Relaxed structures from a DFT study of Cl on O's site in a stack of amorphous HfO2 between TaN(001) electrodes

They can include metastable forms and reference structures, such as a clean host or a free molecule. Learned potentials proposed many of the starting structures, and made any amorphous part.

A periodic cell (ClHf57N65O113Ta65), relaxed in r2SCAN:
301
Lattice="11.2093 0 0 0 11.2093 0 0.0931 0.4669 27.5963" pbc="T T T"
Ta 7.054 1.6 0.024
N 10.973 4.527 0.008
N 8.42 6.277 0.027
Ta 10.516 6.934 0.048
Ta 8.228 8.532 0.035
Ta 2.981 0.715 0.126
Ta 4.71 3.132 0.12
Ta 1.959 4.799 0.131
Ta 6.36 5.627 0.052
N 5.787 8.038 0.124
Ta 1.003 9.314 0.06
Ta 9.778 10.894 0.065
N 0.711 0.25 0.179
N 9.306 1.942 0.193
Ta 0.342 2.369 0.2
Ta 3.553 7.525 0.178
N 3.283 9.751 0.226
Ta 5.379 10.412 0.162
N 7.593 10.64 0.165
Ta 3.95 5.492 2.049
Ta 1.574 7.208 1.994
N 7.933 8.328 2.048
Ta 2.317 2.924 2.096
Ta 6.73 3.685 2.145
N 8.89 4.216 2.069
N 2.7 0.799 2.241
Ta 4.973 1.132 2.168
N 6.182 5.849 2.165
Ta 8.39 6.255 2.223
N 10.602 6.726 2.227
Ta 10.123 8.909 2.193
N 5.543 10.177 2.235
N 9.661 11.213 2.217
Ta 9.155 2.132 2.304
N 0.183 2.333 2.313
N 4.513 3.327 2.26
N 1.199 9.258 2.282
Ta 0.588 0.098 2.387
N 7.135 1.461 2.399
Ta 10.951 4.551 2.442
N 1.831 5.082 2.38
N 3.675 7.681 2.388
Ta 5.834 8.013 2.419
Ta 3.341 9.88 2.415
Ta 7.682 10.473 2.361
N 6.745 3.851 4.332
N 4.151 5.337 4.272
N 1.511 7.223 4.34
Ta 7.952 8.476 4.269
Ta 2.802 0.554 4.378
N 4.91 1.108 4.39
Ta 0.154 2.592 4.405
N 2.362 2.876 4.435
Ta 8.943 4.146 4.354
Ta 6.228 6.02 4.363
Ta 10.518 6.635 4.412
Ta 5.354 10.177 4.41
Ta 9.835 10.94 4.412
N 9.256 1.876 4.501
Ta 4.673 3.239 4.499
Ta 3.768 7.501 4.549
Ta 1.041 9.442 4.479
N 0.667 0.458 4.579
Ta 7.053 1.614 4.649
Ta 2.023 5.103 4.563
N 8.385 6.307 4.555
N 10.133 8.775 4.554
N 3.219 9.622 4.644
N 7.564 10.651 4.616
N 11.086 4.645 4.724
N 5.838 8.133 4.72
N 8.009 8.408 6.336
N 2.924 0.827 6.545
N 4.404 3.425 6.533
N 0.131 2.346 6.607
Ta 6.734 3.619 6.6
N 8.778 4.276 6.577
N 1.857 4.873 6.645
Ta 3.991 5.591 6.559
N 6.247 5.806 6.574
N 10.632 6.718 6.629
Ta 1.634 7.051 6.649
N 0.98 9.173 6.601
Ta 5.051 1.26 6.657
Ta 9.175 2.1 6.676
N 3.698 7.801 6.711
N 5.359 10.254 6.658
N 9.733 11.062 6.659
Ta 0.794 0.204 6.777
N 7.213 1.299 6.801
Ta 3.105 9.899 6.791
Ta 2.249 2.794 6.869
Ta 8.393 6.421 6.949
Ta 5.931 8.049 6.88
Ta 10.903 4.53 6.965
Ta 10.023 8.849 6.952
Ta 7.592 10.376 7.004
Ta 4.681 3.224 8.584
Ta 2.794 0.727 8.806
N 4.933 1.028 8.822
N 9.249 1.966 8.848
Ta 0.206 2.524 8.839
N 6.793 3.811 8.776
Ta 1.968 5.144 8.772
N 4.125 5.455 8.762
Ta 6.26 5.998 8.828
N 1.609 7.234 8.788
Ta 3.919 7.627 8.835
Ta 0.986 9.337 8.784
Ta 9.817 11.041 8.849
Ta 6.977 1.69 8.874
Ta 9.009 4.134 8.916
Ta 10.568 6.811 8.878
Ta 5.434 10.053 8.868
N 0.651 0.359 8.999
N 3.203 9.742 9.018
N 2.461 2.939 9.105
N 8.46 6.287 9.207
Ta 8.004 8.474 9.228
N 7.577 10.704 9.158
N 11.128 4.712 9.252
N 10.105 8.909 9.302
N 5.946 8.047 9.587
O 1.124 9.254 10.837
O 6.704 1.331 10.901
O 2.01 5.157 10.908
O 6.441 5.888 10.932
O 3.079 0.76 10.956
O 0.26 2.539 10.983
Cl 4.862 3.355 11.031
O 9.117 4.188 10.978
O 3.678 7.672 10.956
O 9.697 11.211 11.03
O 10.496 6.835 11.052
O 5.084 10.074 11.065
Hf 2.324 2.991 11.35
Hf 7.736 10.779 11.306
Hf 8.41 6.066 11.438
Hf 3.002 9.72 11.422
Hf 10.476 8.987 11.543
Hf 11.116 4.701 11.628
Hf 5.755 7.714 11.687
Hf 4.954 0.872 12.013
Hf 2.807 6.367 12.438
Hf 10.798 1.31 12.542
O 4.763 6.162 12.804
O 7.519 7.35 12.834
O 0.062 10.547 12.787
O 6.436 11.094 12.906
O 2.495 8.337 12.956
O 1.772 1.859 13.052
O 3.155 4.271 13.062
O 9.643 5.487 13.114
O 3.463 10.765 13.222
O 8.907 1.704 13.285
Hf 5.335 4.299 13.33
O 7.284 4.285 13.296
O 0.986 5.736 13.286
O 8.671 10.005 13.32
O 10.813 3.326 13.432
O 10.618 8.164 13.487
O 4.936 2.211 13.595
O 5.319 8.577 13.652
Hf 1.531 3.752 14.116
Hf 8.95 3.737 14.184
Hf 7.621 0.492 14.376
Hf 7.283 8.425 14.501
O 0.148 0.908 14.639
Hf 10.812 6.49 14.614
Hf 3.546 8.81 14.613
Hf 10.47 9.933 14.572
Hf 2.356 0.642 14.706
O 3.086 6.89 15.054
O 1.708 9.905 15.099
O 5.221 4.324 15.299
O 6.942 2.014 15.44
O 2.761 2.663 15.397
O 6.592 10.133 15.399
O 9.4 5.312 15.607
O 4.189 0.412 15.652
O 0.805 4.968 15.745
O 6.723 7.023 15.741
O 9.051 8.665 15.697
O 9.078 11.318 15.682
Hf 4.812 2.344 15.876
O 0.622 7.576 16.026
O 9.403 2.769 16.07
Hf 10.845 1.24 16.545
O 10.934 10.298 16.604
Hf 6.054 5.521 16.714
Hf 2.201 6.161 16.732
O 3.612 9.248 16.726
O 1.667 0.864 16.925
Hf 1.319 9.211 17.094
Hf 5.471 10.515 17.066
Hf 10.13 4.483 17.33
O 4.159 5.731 17.284
O 5.75 1.332 17.405
Hf 7.793 1.798 17.432
O 7.037 3.847 17.358
O 0.332 3.003 17.452
Hf 9.072 9.744 17.476
O 7.408 10.873 17.799
O 4.086 2.986 17.883
O 9.599 0.684 18.083
O 2.21 7.586 18.098
Hf 2.075 2.42 18.227
O 5.623 8.805 18.276
O 8.796 5.567 18.475
O 11.245 5.889 18.469
O 10.753 8.702 18.5
O 2.267 4.673 18.593
O 9.2 3.101 18.675
O 8.199 8.27 18.659
O 6.196 5.797 18.816
O 4.328 10.99 18.773
Hf 3.686 8.906 18.921
O 1.887 9.97 18.957
Hf 4.219 5.052 19.294
Hf 4.932 1.573 19.366
O 6.913 2.254 19.387
Hf 7.498 4.263 19.414
Hf 9.717 7.152 19.412
O 0.807 1.555 19.615
O 4.191 7.085 19.666
Hf 6.448 7.725 19.794
Hf 10.014 1.554 19.92
O 3.112 2.207 20.106
Hf 1.266 5.652 20.143
O 10.412 10.782 20.368
Hf 0.796 9.62 20.548
O 5.438 3.937 20.628
O 8.394 0.71 20.778
O 8.015 6.674 20.813
O 1.664 7.647 20.885
O 0.744 3.914 20.957
O 10.619 5.999 21.038
O 4.232 9.197 20.974
O 7.079 9.29 21.01
O 5.53 0.823 21.13
O 8.409 3.562 21.106
O 3.162 5.333 21.067
O 10.233 8.517 21.108
Hf 1.581 1.968 21.543
O 5.627 6.861 21.559
Hf 8.875 10.157 21.671
Hf 7.172 1.872 21.836
O 10.663 2.04 21.834
O 1.7 10.97 21.774
Hf 3.558 7.396 21.872
Hf 10.115 4.183 22.039
Hf 5.594 10.223 22.176
Hf 4.586 4.239 22.578
Hf 7.236 6.876 22.749
O 2.894 3.062 22.795
Hf 10.459 7.31 22.769
O 7.194 11.258 22.908
O 9.18 5.754 23.17
O 8.712 8.444 23.185
O 9.868 11.052 23.19
O 5.847 2.585 23.272
O 6.5 5.04 23.341
O 2.656 8.677 23.311
O 8.693 2.672 23.417
O 3.907 6.015 23.385
O 4.235 11.135 23.424
O 5.932 8.545 23.457
O 11.207 3.768 23.639
O 0.808 6.379 23.612
O 1.214 1.342 23.661
Hf 2.33 10.714 23.824
O 11.225 8.887 23.866
Hf 10.392 1.689 24.056
Hf 7.398 3.745 24.709
Hf 2.267 2.925 24.824
Hf 9.572 9.752 24.818
Hf 5.25 1.215 24.891
O 4.238 3.763 24.862
Hf 1.512 7.881 25.008
Hf 11.078 5.053 25.255
O 3.076 1.161 25.363
Hf 4.206 5.767 25.411
O 7.125 1.875 25.489
O 2.013 5.156 25.55
O 6.129 6.552 25.531
Hf 5.839 8.601 25.492
O 9.844 0.483 25.603
O 9.124 4.431 25.556
O 10.749 7.003 25.627
O 3.722 7.824 25.589
O 7.838 9.007 25.622
O 1.665 9.887 25.558
O 0.368 2.83 25.735
O 5.511 10.58 25.673
N 6.655 4.141 26.675
N 10.349 9.382 26.718
N 5.032 1.654 26.906
N 1.594 7.515 27.299
N 2.619 3.235 27.363
N 4.231 5.78 27.5
Ta 8.702 4.476 27.582

A periodic cell (ClHf57N65O113Ta65), relaxed in r2SCAN:
301
Lattice="11.2093 0 0 0 11.2093 0 0.0931 0.4669 27.5963" pbc="T T T"
Ta 7.047 1.598 0.017
N 10.975 4.522 0.02
N 8.418 6.272 0.041
Ta 8.226 8.526 0.033
Ta 2.989 0.714 0.128
Ta 4.7 3.135 0.104
Ta 6.347 5.624 0.053
Ta 10.526 6.927 0.05
N 5.784 8.033 0.128
Ta 0.998 9.316 0.057
Ta 9.775 10.893 0.056
N 0.708 0.251 0.18
N 9.3 1.94 0.186
Ta 0.328 2.373 0.208
Ta 1.96 4.81 0.152
Ta 3.556 7.519 0.193
N 3.281 9.748 0.235
Ta 5.38 10.402 0.163
N 7.59 10.633 0.163
Ta 1.569 7.204 2.014
Ta 2.314 2.928 2.123
Ta 6.715 3.683 2.148
N 8.892 4.205 2.062
Ta 3.963 5.481 2.068
N 7.949 8.32 2.05
N 2.701 0.8 2.249
Ta 4.974 1.146 2.155
N 6.178 5.844 2.162
Ta 8.378 6.234 2.232
N 10.592 6.722 2.241
Ta 10.125 8.906 2.185
N 5.535 10.173 2.249
N 9.655 11.205 2.215
Ta 9.151 2.129 2.295
N 0.178 2.321 2.316
N 4.511 3.323 2.299
N 1.204 9.257 2.28
Ta 0.585 0.093 2.386
N 7.129 1.468 2.402
Ta 10.96 4.546 2.434
N 1.846 5.089 2.422
N 3.68 7.683 2.393
Ta 5.85 8.003 2.424
Ta 3.345 9.887 2.425
Ta 7.666 10.477 2.363
Ta 8.938 4.162 4.342
N 4.178 5.354 4.322
Ta 7.946 8.503 4.269
Ta 2.822 0.57 4.396
N 4.917 1.164 4.368
Ta 0.158 2.593 4.404
N 6.73 3.812 4.356
Ta 6.252 6.021 4.357
Ta 10.516 6.639 4.426
N 1.509 7.226 4.352
Ta 5.348 10.222 4.434
Ta 9.838 10.951 4.412
N 9.256 1.895 4.5
N 2.372 2.886 4.468
Ta 3.77 7.505 4.546
N 10.136 8.784 4.542
Ta 1.042 9.442 4.477
N 0.684 0.457 4.575
Ta 4.629 3.266 4.636
Ta 2.058 5.122 4.607
N 8.391 6.327 4.552
N 3.215 9.619 4.634
N 7.568 10.664 4.621
Ta 7.061 1.599 4.66
N 11.109 4.654 4.701
N 5.838 8.146 4.728
N 8.015 8.415 6.336
N 8.75 4.28 6.547
N 2.937 0.844 6.559
Ta 5.077 1.268 6.644
N 0.141 2.335 6.598
Ta 4.012 5.571 6.633
N 6.251 5.827 6.58
N 10.656 6.724 6.63
N 0.987 9.181 6.6
N 5.356 10.26 6.647
N 9.74 11.078 6.647
Ta 9.204 2.128 6.685
Ta 6.708 3.625 6.663
N 1.843 4.891 6.694
Ta 1.671 7.074 6.657
N 3.744 7.814 6.696
Ta 0.788 0.213 6.773
N 7.243 1.331 6.792
N 4.412 3.421 6.764
Ta 3.1 9.913 6.768
Ta 2.241 2.804 6.9
Ta 10.89 4.509 6.932
Ta 8.415 6.423 6.918
Ta 5.939 8.054 6.929
Ta 10.035 8.864 6.943
Ta 7.603 10.39 6.971
Ta 2.747 0.725 8.799
N 4.905 1.066 8.815
Ta 4.684 3.231 8.846
Ta 2.014 5.177 8.806
Ta 6.248 5.976 8.838
N 1.608 7.253 8.809
Ta 3.87 7.628 8.838
Ta 0.985 9.355 8.785
Ta 5.421 10.117 8.848
Ta 7.001 1.719 8.862
N 9.243 1.988 8.856
Ta 0.199 2.535 8.852
N 6.789 3.836 8.869
Ta 9.023 4.177 8.888
N 4.151 5.446 8.868
Ta 10.583 6.834 8.863
Ta 9.785 11.057 8.852
N 0.617 0.364 9.002
N 3.2 9.752 8.988
N 2.443 2.944 9.102
N 7.561 10.7 9.127
N 11.173 4.744 9.161
N 8.475 6.32 9.158
Ta 8.004 8.489 9.178
N 10.104 8.931 9.28
N 5.935 8.08 9.398
O 6.694 1.309 10.805
O 1.131 9.3 10.831
O 3.017 0.714 10.923
O 9.256 4.33 10.885
O 2.012 5.167 10.931
O 6.479 5.985 10.867
O 3.695 7.701 10.943
O 0.26 2.616 10.989
O 10.511 6.867 11.037
O 5.136 10.103 11.008
O 9.632 11.173 11.005
O 4.492 3.049 11.111
Hf 2.407 2.998 11.331
Hf 7.648 10.75 11.306
Hf 8.46 6.184 11.403
Hf 3.023 9.747 11.426
Hf 10.479 9.061 11.537
Hf 5.734 7.725 11.634
Hf 11.133 4.726 11.687
Hf 4.908 1.06 11.881
Cl 7.216 3.534 12.221
Hf 2.787 6.385 12.5
Hf 10.807 1.395 12.585
O 4.738 6.064 12.698
O 7.475 7.344 12.821
O 11.225 10.594 12.777
O 2.482 8.374 12.932
O 6.381 11.277 12.861
O 1.774 1.888 13.025
O 9.537 5.503 13.129
O 3.439 10.764 13.191
Hf 5.164 4.204 13.331
O 0.969 5.759 13.295
O 8.597 10.016 13.278
O 8.967 1.697 13.36
O 10.834 3.406 13.47
O 10.591 8.191 13.456
O 5.292 8.573 13.539
O 4.71 2.182 13.606
Hf 1.564 3.759 14.129
Hf 7.597 0.5 14.345
Hf 8.756 3.844 14.286
Hf 7.219 8.399 14.524
Hf 10.414 9.949 14.548
O 0.15 0.912 14.635
O 6.996 4.763 14.617
Hf 10.824 6.522 14.632
Hf 3.554 8.88 14.579
Hf 2.332 0.634 14.655
O 3.1 6.932 14.942
O 1.707 9.91 15.081
O 4.731 4.259 15.292
O 6.53 10.141 15.333
O 6.861 2.003 15.393
O 2.638 2.576 15.444
O 4.123 0.355 15.657
O 0.886 5.01 15.743
O 9.485 5.363 15.66
O 9.015 8.66 15.661
O 9.043 11.326 15.685
Hf 4.727 2.296 15.876
O 6.529 7.227 15.892
O 0.628 7.614 15.994
O 9.35 2.796 16.065
Hf 6.079 5.4 16.408
Hf 10.816 1.237 16.529
O 10.9 10.276 16.562
Hf 2.293 6.195 16.659
O 3.617 9.216 16.712
O 1.6 0.787 16.986
Hf 1.316 9.243 17.079
Hf 5.459 10.487 17.051
O 4.204 5.736 17.225
O 5.73 1.299 17.388
Hf 7.764 1.778 17.398
O 0.325 2.988 17.427
O 6.96 3.788 17.358
Hf 10.16 4.487 17.354
Hf 9.061 9.724 17.462
O 7.396 10.842 17.761
O 4.047 2.935 17.879
O 9.585 0.662 18.076
O 2.203 7.591 18.066
Hf 2.05 2.376 18.213
O 5.619 8.845 18.32
O 8.805 5.539 18.489
O 11.238 5.889 18.496
O 10.75 8.706 18.502
O 2.28 4.685 18.569
O 8.204 8.247 18.644
O 9.183 3.078 18.652
O 6.218 5.79 18.735
O 4.294 10.984 18.752
Hf 3.672 8.901 18.913
O 1.878 9.964 18.962
Hf 4.25 5.071 19.194
Hf 4.913 1.554 19.343
O 6.906 2.205 19.382
Hf 7.468 4.242 19.361
Hf 9.723 7.136 19.412
O 0.773 1.563 19.626
O 4.197 7.082 19.637
Hf 6.449 7.658 19.722
Hf 9.98 1.539 19.91
O 3.091 2.168 20.111
Hf 1.288 5.631 20.13
O 10.393 10.768 20.37
Hf 0.778 9.606 20.535
O 5.444 3.932 20.581
O 8.375 0.685 20.788
O 8.023 6.667 20.809
O 1.664 7.626 20.878
O 0.751 3.905 20.967
O 3.196 5.322 21.038
O 10.627 5.985 21.048
O 4.176 9.193 20.988
O 7.062 9.248 21.017
O 5.501 0.806 21.122
O 8.39 3.545 21.085
O 10.224 8.5 21.109
Hf 1.573 1.972 21.535
O 5.613 6.831 21.533
Hf 8.853 10.13 21.661
Hf 7.142 1.862 21.806
O 10.644 2.031 21.831
O 1.675 10.95 21.783
Hf 3.553 7.382 21.851
Hf 10.095 4.171 22.018
Hf 5.58 10.208 22.147
Hf 4.593 4.258 22.5
Hf 7.229 6.879 22.71
O 2.91 3.078 22.81
Hf 10.446 7.288 22.763
O 7.159 11.254 22.908
O 9.162 5.74 23.167
O 8.705 8.433 23.187
O 9.845 11.039 23.189
O 5.825 2.594 23.257
O 6.475 5.045 23.336
O 2.637 8.651 23.323
O 8.678 2.671 23.416
O 3.888 5.994 23.384
O 4.222 11.115 23.431
O 5.911 8.524 23.451
O 11.181 3.756 23.632
O 0.79 6.356 23.628
O 1.214 1.344 23.66
Hf 2.317 10.693 23.808
O 11.214 8.866 23.871
Hf 10.381 1.678 24.033
Hf 7.391 3.747 24.686
Hf 2.274 2.919 24.82
Hf 9.567 9.74 24.808
Hf 5.236 1.213 24.875
O 4.242 3.73 24.969
Hf 1.508 7.864 25.003
Hf 11.076 5.038 25.242
O 3.07 1.16 25.38
Hf 4.21 5.754 25.393
O 7.107 1.88 25.485
O 6.12 6.549 25.548
Hf 5.83 8.599 25.473
O 9.848 0.476 25.6
O 9.116 4.433 25.56
O 2.016 5.163 25.572
O 10.752 6.99 25.645
O 3.723 7.816 25.604
O 7.832 8.998 25.624
O 1.655 9.872 25.562
O 0.378 2.845 25.742
O 5.507 10.577 25.68
N 6.663 4.14 26.675
N 10.341 9.376 26.718
N 5.035 1.637 26.912
N 1.597 7.515 27.319
N 2.603 3.234 27.409
N 4.22 5.775 27.501
Ta 8.693 4.477 27.579
